Relaxed surfaces of Ge2P15Ag15N32 (P1)

Miller indices refer to the conventional cell with roughly a = 6.9 Å, b = 6.9 Å, c = 14.9 Å, alpha = 90.0°, beta = 90.0°, gamma = 90.0°. A slab's termination, or an adsorbate's site, needn't be the most stable one. Unless it was free, the lattice is the bulk crystal's, which may come from another functional.

A (1-12) slab (45 Ag, 6 Ge, 96 N and 45 P atoms), relaxed in r2SCAN with the first 64 atoms held:
192
Lattice="9.7747 0 0 -0.0044 17.9381 0 0 0 25.7276" pbc="T T F"
N 8.587 2.408 11.335
P 2.48 3.548 11.324
N 6.269 6.811 11.298
Ge 4.953 8.074 11.335
N 8.569 11.508 11.282
P 7.351 12.607 11.334
N 3.719 2.468 11.396
P 7.332 3.464 11.351
N 1.337 7.076 11.422
P 0.071 8.101 11.369
N 3.701 11.483 11.41
P 2.464 12.569 11.367
N 1.246 15.93 11.356
N 6.143 15.94 11.374
P 0.027 17.024 11.361
P 4.915 17.029 11.351
N 8.039 4.933 11.751
N 3.008 5.02 11.838
N 0.603 9.578 11.848
N 7.967 14.05 11.838
N 0.635 0.533 11.857
N 5.506 0.545 11.865
N 5.619 9.658 11.914
N 3.039 14.027 11.87
N 1.238 3.098 12.297
P 7.442 6.429 12.33
P 9.747 11.028 12.329
N 1.223 12.114 12.346
N 3.686 16.579 12.34
P 0.043 1.975 12.356
P 4.919 1.984 12.398
N 6.164 3.073 12.41
P 2.411 6.439 12.434
N 8.669 7.514 12.366
P 4.961 11.056 12.395
N 6.137 12.208 12.365
P 2.46 15.476 12.369
P 7.369 15.478 12.378
N 8.583 16.589 12.366
N 3.692 7.485 12.626
Ag 2.468 9.445 13.313
Ag 2.479 0.421 13.401
Ag 7.372 0.423 13.399
Ag 9.768 4.828 13.428
Ag 4.946 4.911 13.362
Ag 7.365 9.375 13.396
Ag 0.03 13.895 13.419
Ag 4.919 13.941 13.376
N 6.866 6.229 13.844
N 9.073 10.903 13.794
N 4.324 1.883 13.919
N 9.236 1.892 13.89
N 1.796 6.229 13.941
N 4.358 10.892 13.931
N 1.858 15.407 13.893
N 6.791 15.364 13.908
Ge 4.676 7.827 14.34
Ag 2.467 3.29 14.387
Ag 7.393 3.325 14.446
Ag 0.021 7.857 14.435
Ag 2.494 12.33 14.408
Ag 7.387 12.375 14.432
Ag 0.017 16.822 14.43
Ag 4.936 16.809 14.407
Ge 9.506 5.368 6.547
N 3.283 8.694 7.275
N 5.73 13.109 7.439
N 5.674 4.11 7.483
N 8.184 8.638 7.5
N 0.852 13.119 7.473
N 3.288 17.544 7.453
N 8.184 17.591 7.472
N 2.826 2.309 7.569
N 5.182 6.827 7.629
P 2.348 0.831 7.731
N 7.652 2.335 7.674
N 0.746 4.101 7.689
P 2.316 9.835 7.705
N 2.82 11.338 7.702
N 7.665 11.308 7.75
N 0.358 15.791 7.723
N 5.266 15.782 7.717
P 7.212 0.846 7.77
P 4.722 5.318 7.751
P 7.196 9.794 7.83
P 4.774 14.292 7.782
P 9.654 14.296 7.806
N 3.198 5.005 7.904
N 0.342 6.802 7.85
N 5.663 9.498 7.936
N 0.836 0.504 8
N 5.699 0.494 7.973
N 0.805 9.553 7.979
N 3.251 13.997 7.987
N 8.131 13.978 7.973
N 8.112 4.978 8.055
P 2.194 3.723 8.213
P 4.577 8.258 8.154
P 4.655 17.211 8.249
P 7.069 3.786 8.272
P 9.573 8.226 8.273
P 2.218 12.743 8.258
P 7.08 12.737 8.251
P 9.546 17.23 8.265
Ge 9.699 5.203 9.239
Ag 7.141 6.699 9.217
Ag 4.696 2.233 9.289
Ag 9.628 2.329 9.273
Ag 2.278 6.693 9.3
Ag 4.737 11.169 9.332
Ag 9.633 11.218 9.27
Ag 2.305 15.728 9.304
Ag 7.193 15.724 9.303
N 4.111 8.203 9.709
N 2.04 3.478 9.792
N 6.634 3.518 9.849
N 1.845 12.673 9.845
N 6.67 12.717 9.834
N 4.274 17.114 9.835
N 9.156 17.116 9.846
N 9.185 8.277 9.876
Ag 2.487 0.661 10.441
Ag 2.454 9.587 10.429
Ag 7.368 0.607 10.454
Ag 4.926 5.083 10.48
Ag 7.391 9.535 10.473
Ag 0.051 14.065 10.46
Ag 4.901 14.082 10.464
N 1.402 9.601 15.228
N 3.721 14.208 15.349
N 1.289 0.68 15.367
N 6.183 0.662 15.429
P 0.043 1.757 15.439
N 3.742 5.12 15.352
N 8.628 5.109 15.428
P 2.484 6.167 15.425
P 7.398 6.209 15.392
N 8.638 14.165 15.352
P 7.389 15.239 15.434
P 2.489 15.316 15.446
P 4.967 1.764 15.454
Ge 0.022 10.775 15.492
P 5.016 10.764 15.494
N 6.284 9.735 15.551
N 3.125 7.652 15.832
N 7.978 7.663 15.829
N 8.01 16.693 15.823
N 0.648 3.202 15.92
N 5.566 3.205 15.966
N 5.554 12.245 15.968
N 3.096 16.754 15.983
N 0.7 12.36 16.157
N 6.159 5.754 16.323
P 2.49 9.155 16.336
N 3.733 1.348 16.404
N 8.606 1.297 16.427
P 4.943 4.671 16.445
N 1.304 5.733 16.447
N 3.764 10.216 16.441
N 6.166 14.789 16.405
N 1.247 14.938 16.448
P 7.421 0.154 16.451
P 2.471 0.303 16.485
P 0.041 4.634 16.461
P 4.911 13.712 16.468
P 0.008 13.815 16.538
P 7.337 8.973 16.605
N 8.644 10.06 16.812
Ag 2.578 12.21 17.454
Ag 7.585 12.195 17.515
Ag 7.512 3.198 17.582
Ag 4.951 16.628 17.559
N 1.795 9.133 17.827
N 4.287 13.578 17.936
N 1.942 0.402 18.016
N 9.359 4.547 18.032
N 4.454 4.689 18.009
Ag 0.709 7.251 17.958
N 9.059 13.891 17.976
N 6.951 17.693 17.963
N 6.808 8.511 18.072
Ag 0.585 16.674 18.063
Ag 0.77 2.299 18.318
Ag 3.597 2.589 18.276
Ag 5.288 6.85 18.258
Ag 4.937 9.616 18.32
Ag 7.891 15.651 18.293
Ag 2.282 4.897 18.43
Ag 8.01 6.349 18.384
Ag 2.774 15.001 18.396
Ge 0.088 9.721 18.457
Ag 5.896 1.294 18.891

A (110) slab (45 Ag, 6 Ge, 96 N and 45 P atoms), relaxed in r2SCAN with the first 79 atoms held:
192
Lattice="9.7737 0 0 -0.0886 14.9837 0 0 0 29.086" pbc="T T F"
N 8.533 1.002 11.441
N 3.636 8.425 11.471
N 8.51 8.431 11.454
N 3.546 1.032 11.57
N 6.722 2.845 12.06
N 1.767 2.913 12.087
N 0.542 6.575 12.097
N 5.451 6.577 12.087
N 6.663 10.241 12.111
N 1.857 10.325 12.073
N 5.537 13.975 12.221
N 0.401 14.129 12.176
N 8.534 12.035 12.628
N 3.617 4.744 12.692
N 8.515 4.7 12.737
N 3.728 12.088 12.81
P 9.677 13.037 13.246
Ag 7.378 0.082 13.302
Ag 4.878 1.889 13.325
Ag 9.719 1.914 13.331
P 2.406 3.811 13.304
P 7.287 3.761 13.304
P 4.851 5.638 13.298
P 9.729 5.635 13.32
Ag 2.404 7.479 13.31
Ag 7.291 7.482 13.316
Ag 0.003 9.333 13.296
Ag 4.821 9.331 13.334
P 7.33 11.148 13.283
P 2.42 11.233 13.319
Ag 2.372 14.961 13.311
P 4.882 13.086 13.391
N 1.179 12.179 13.845
N 1.19 4.738 13.919
N 6.064 4.701 13.879
N 6.187 12.154 13.989
N 7.844 2.828 14.541
N 3.051 2.92 14.522
N 4.266 6.573 14.525
N 9.126 6.568 14.534
N 7.921 10.273 14.538
N 8.938 13.804 14.528
N 2.951 10.289 14.557
N 4.252 13.97 14.618
N 1.284 1.032 15.019
N 6.062 0.947 15.19
N 1.163 8.413 15.155
N 6.069 8.436 15.179
Ge 7.316 13.145 15.507
P 2.438 1.941 15.697
Ag 7.27 5.625 15.736
Ag 4.84 11.141 15.713
Ag 2.333 13.117 15.739
Ge 0.004 0.02 15.792
P 4.849 0.023 15.797
P 7.254 1.927 15.798
Ag 9.724 3.736 15.752
Ag 4.848 3.798 15.753
Ag 2.41 5.626 15.768
P 4.842 7.491 15.757
P 9.724 7.481 15.756
P 2.377 9.332 15.754
P 7.303 9.348 15.766
Ag -0.038 11.247 15.779
N 3.635 0.993 16.329
N 3.612 8.422 16.342
N 8.512 8.417 16.358
N 8.422 1.023 16.457
N 1.824 2.836 16.947
N 6.643 2.905 16.974
N 0.553 6.568 16.975
N 5.418 6.566 16.984
N 1.765 10.232 16.999
N 6.732 10.316 16.96
N 0.639 13.966 17.108
N 5.276 14.12 17.063
N 3.636 12.026 17.515
N 3.617 4.691 17.625
N 8.493 4.735 17.579
Ag 7.292 13.916 6.766
Ag 2.664 6.805 6.885
Ag 2.516 14.253 6.908
Ag 7.229 6.841 7.024
N 4.998 13.947 7.036
N 5.078 6.825 7.278
N 0.54 6.861 7.283
N 0.372 14.298 7.361
N 3.453 11.886 7.635
Ag 1.124 8.948 7.733
N 8.414 4.98 7.832
N 3.5 4.783 7.928
Ag 5.811 0.725 8.032
N 8.456 12.255 7.961
Ag 9.077 1.117 8.073
Ag 4.283 8.779 8.173
P 4.604 12.889 8.176
P 4.751 5.753 8.417
P -0.018 5.862 8.365
P 2.27 11.047 8.368
P -0.065 13.255 8.471
P 7.443 4.219 8.823
N 5.836 11.876 8.779
P 2.463 4.093 8.885
N 0.97 4.577 8.91
N 5.916 4.593 8.88
P 7.366 11.547 8.869
N 1.221 12.261 9.091
N 7.946 2.839 9.506
N 4.023 13.706 9.592
N 2.908 2.795 9.653
N 9.133 6.577 9.712
N 3.042 10.263 9.653
N 7.845 10.274 9.67
N 4.211 6.48 9.787
N 9.044 13.984 9.806
N 6.126 1.074 10.14
N 1.186 0.903 10.31
N 6.053 8.401 10.259
N 1.185 8.453 10.295
Ge 2.361 13.273 10.43
P 7.313 1.912 10.813
Ag 7.343 5.766 10.85
Ag 0.003 11.109 10.795
P 9.745 0.034 10.91
P 2.33 1.878 10.921
Ag 4.845 3.679 10.861
Ag 9.732 3.812 10.894
Ag 2.386 5.767 10.886
P -0.023 7.54 10.856
P 4.853 7.507 10.871
P 2.414 9.337 10.871
P 7.243 9.295 10.868
Ag 4.81 11.225 10.878
Ag 7.243 13.201 10.878
Ge 4.767 14.963 10.854
N 8.609 12.11 17.66
Ag 2.428 7.41 18.129
Ag 9.74 1.956 18.195
P 2.38 3.758 18.194
P 7.305 3.787 18.206
P -0.005 5.571 18.174
P 4.862 5.577 18.19
Ag 7.282 7.424 18.188
Ag 4.918 9.409 18.181
Ag 9.704 9.438 18.171
P 2.455 11.15 18.171
P 7.299 11.255 18.187
P 4.797 13.03 18.208
Ag 2.471 14.976 18.189
Ag 7.187 14.97 18.179
Ag 4.847 1.964 18.26
P 0.04 13.012 18.261
N 6.102 12.183 18.721
N 1.187 4.683 18.754
N 6.099 4.741 18.795
N 1.262 12.042 18.935
N 3.018 2.812 19.35
N 7.942 2.847 19.347
N 3.102 10.16 19.278
N 7.912 10.195 19.271
N 9.193 6.525 19.417
N 4.062 13.729 19.499
N 4.298 6.478 19.57
N 9.205 13.845 19.592
N 6.247 0.908 20.026
N 1.348 0.858 20.052
P 9.655 0.322 20.176
P 9.692 7.81 20.16
P 4.786 7.86 20.243
N 1.449 8.187 20.157
N 6.299 8.265 20.238
Ge 4.614 0.264 20.317
P 7.365 1.966 20.634
P 2.479 9.422 20.586
P 2.353 2.1 20.705
P 7.424 9.485 20.662
Ag 7.787 12.509 20.895
Ag 6.14 4.689 21.041
Ag 2.969 4.935 20.951
Ge 1.595 12.308 20.975
N 8.61 0.976 21.116
N 8.718 8.556 21.137
N 3.784 8.619 21.219
N 3.527 1.19 21.412
N 1.723 3.215 21.644
N 1.9 10.558 21.581
N 7.083 10.55 21.799
N 7.082 2.913 21.917
Ag 9.405 3.269 22.015
Ag 4.938 10.548 22.001
Ag 9.512 10.621 22.102
Ag 4.952 2.602 22.347

A (100) slab (30 Ag, 4 Ge, 64 N and 30 P atoms), relaxed in r2SCAN with the first 52 atoms held:
128
Lattice="6.9193 0 0 -0.0437 14.9839 0 0 0 28.2459" pbc="T T F"
N 5.526 2.975 11.533
N 2.159 6.57 11.583
N 5.626 10.311 11.566
N 2.181 14.059 11.554
N 4.043 0.887 12.38
N 0.392 4.739 12.445
N 3.897 8.441 12.393
N 0.459 12.183 12.362
Ge 1.501 1.867 12.715
P 5.153 1.979 12.782
Ag 1.705 9.387 12.814
P 5.177 9.381 12.84
P 1.765 13.084 12.83
Ag 5.197 13.102 12.825
P 1.698 5.665 12.873
Ag 5.122 5.683 12.872
N 6.58 1.212 13.17
N 3.027 12.107 13.235
N 2.945 4.697 13.32
N 6.461 8.449 13.277
N 4.674 2.843 14.103
N 1.262 6.601 14.143
N 4.728 10.284 14.133
N 1.405 13.995 14.118
Ge 0.02 0.018 14.601
Ag 3.448 0.065 14.58
P 3.425 3.793 14.603
Ag 6.902 3.775 14.609
P -0.02 7.54 14.568
Ag 3.435 7.547 14.571
P 3.434 11.214 14.552
Ag -0.018 11.285 14.55
N 5.615 6.612 15.004
N 2.143 10.285 14.978
N 5.443 13.993 14.962
N 2.138 2.942 15.171
N 3.925 4.741 15.851
N 0.415 8.458 15.853
N 3.839 12.111 15.866
N 0.439 1.061 16.039
Ag 5.193 1.913 16.263
Ag 1.738 5.704 16.302
P 5.178 5.699 16.289
P 1.697 9.397 16.282
Ag 5.169 9.404 16.307
Ag 1.701 13.146 16.305
P 5.104 13.09 16.261
P 1.731 1.949 16.401
N 6.489 4.799 16.742
N 2.975 8.462 16.741
N 6.42 12.195 16.716
N 3.041 1.065 16.829
Ag 4.677 8.202 7.046
N 4.677 10.382 6.973
Ag 4.74 0.667 7.141
N 4.736 2.857 7.081
Ag 6.816 10.909 7.519
Ag 6.879 3.524 7.611
P 0.244 7.256 7.84
Ge 0.454 14.544 7.858
P 3.619 10.877 7.996
N 5.616 13.9 7.989
P 3.69 3.406 8.091
N 5.666 6.53 8.065
N 2.137 10.245 8.112
N 2.185 2.842 8.237
Ag 1.841 5.751 8.715
N 3.855 4.777 8.935
N 3.789 12.186 8.932
N 0.367 8.463 9.022
N 0.428 1.005 9.057
P 5.148 13.111 9.305
P 5.19 5.686 9.383
P 1.692 9.342 9.431
Ag 1.686 12.98 9.399
Ag 5.247 1.848 9.52
P 1.72 1.878 9.498
Ag 5.145 9.31 9.506
N 6.464 4.752 9.815
N 2.974 8.419 9.842
N 6.426 12.141 9.784
N 3.021 1.005 9.925
N 4.717 14.034 10.604
N 4.717 6.592 10.659
N 1.267 10.336 10.666
N 1.222 2.867 10.796
P 3.512 0 11.12
P 6.846 3.881 11.126
P 3.42 7.502 11.126
P -0.023 11.253 11.106
Ag 6.863 14.918 11.146
Ag 3.379 3.885 11.161
Ag 0.02 7.477 11.159
Ag 3.463 11.214 11.156
N 1.25 10.347 17.54
N 4.688 14.032 17.536
N 4.747 6.612 17.56
N 1.297 2.932 17.679
Ag 0.028 7.487 17.989
P 3.518 7.578 18.025
P -0.003 11.316 17.99
P 3.436 14.98 18.038
P 0.001 3.864 18.056
Ag 3.341 11.299 18.057
Ag -0.002 14.982 18.119
Ag 3.382 3.624 18.273
N 5.591 10.382 18.402
N 2.133 14.071 18.441
N 5.57 3.008 18.531
N 2.185 6.696 18.511
N 4.048 0.91 19.273
P 5.483 1.57 19.322
N 0.513 4.835 19.289
N 4.046 8.432 19.298
N 0.313 12.261 19.267
P 2.071 5.316 19.359
P 5.487 9.111 19.384
P 1.706 13.085 19.757
Ag 4.99 12.598 19.98
N 2.851 11.957 20.093
N 6.64 1.103 20.22
N 6.614 8.714 20.383
Ag 1.523 10.097 20.396
Ag 6.465 6.511 20.536
N 1.368 13.924 21.044
Ge 0.655 0.4 21.728
N 5.446 4.852 21.946
N 4.964 3.87 21.996
